Relaxed structures from a DFT study of these cases:
- a (111) superlattice of perovskite SrTiO3 and BaTiO3; 1 and 3 cation planes in turn, stress-free
- perovskite BaTiO3; stress-free

They can include metastable forms, forms that only their symmetry keeps from distorting, and reference structures, such as a clean host or a free molecule. Many lattices were held, and may come from another functional. Learned potentials proposed many of the starting structures, and made any amorphous part.

A crystal, started in the perovskite structure (Ba3SrTi4O12), relaxed in PBEsol with the lattice free:
{"group": "Cm", "cell": {"a": 9.706, "b": 5.604, "c": 9.727, "beta": 109.44}, "sites": [["Ba", "2a", 0.2492, 0.5, 0.2462], ["Ba", "2a", 0.2495, 0, 0.7469], ["Ba", "2a", 0.4994, 0, 0.4968], ["O", "2a", 0.0006, 0, 0.5058], ["O", "2a", 0.0009, 0.5, 0.0055], ["O", "2a", 0.2493, 0, 0.2532], ["O", "2a", 0.2537, 0.5, 0.7595], ["O", "4b", 0.0027, 0.2466, 0.2532], ["O", "4b", 0.0036, 0.2499, 0.7595], ["O", "4b", 0.253, 0.248, 0.0055], ["O", "4b", 0.2533, 0.2526, 0.5058], ["Sr", "2a", 0.4978, 0.5, 0.9916], ["Ti", "2a", 0.1211, 0, 0.3617], ["Ti", "2a", 0.1228, 0.5, 0.8666], ["Ti", "2a", 0.3716, 0, 0.113], ["Ti", "2a", 0.3723, 0.5, 0.6152]]}

A crystal, started in the perovskite structure (Ba3SrTi4O12), relaxed in r2SCAN+rVV10 with the lattice free:
{"group": "R3m", "cell": {"a": 5.621, "c": 27.606}, "sites": [["Ba", "3a", 0, 0, 0.2525], ["Ba", "3a", 0, 0, 0.5023], ["Ba", "3a", 0, 0, 0.7523], ["O", "9b", 0.1669, 0.3338, 0.0814], ["O", "9b", 0.1684, 0.3369, 0.3328], ["O", "9b", 0.1689, 0.3377, 0.8327], ["O", "9b", 0.1695, 0.339, 0.5837], ["Sr", "3a", 0, 0, 0.0038], ["Ti", "3a", 0, 0, 0.1296], ["Ti", "3a", 0, 0, 0.3792], ["Ti", "3a", 0, 0, 0.6305], ["Ti", "3a", 0, 0, 0.881]]}

A crystal, started in the perovskite structure (Ba3SrTi4O12), relaxed in LDA with the lattice free:
{"group": "Cm", "cell": {"a": 9.61, "b": 5.55, "c": 9.615, "beta": 109.45}, "sites": [["Ba", "2a", 0.0021, 0.5, 0.5021], ["Ba", "2a", 0.252, 0.5, 0.252], ["Ba", "2a", 0.2522, 0, 0.7525], ["O", "2a", 0.0006, 0.5, 0.9959], ["O", "2a", 0.0009, 0, 0.4958], ["O", "2a", 0.2478, 0, 0.2421], ["O", "2a", 0.2526, 0.5, 0.7486], ["O", "4b", 0.2493, 0.2484, 0.4957], ["O", "4b", 0.2495, 0.2511, 0.9959], ["O", "4b", 0.499, 0.2511, 0.2421], ["O", "4b", 0.4999, 0.2527, 0.7486], ["Sr", "2a", 0.0034, 0, 0.0058], ["Ti", "2a", 0.1285, 0, 0.3812], ["Ti", "2a", 0.1294, 0.5, 0.8839], ["Ti", "2a", 0.3782, 0, 0.1303], ["Ti", "2a", 0.3798, 0.5, 0.6349]]}
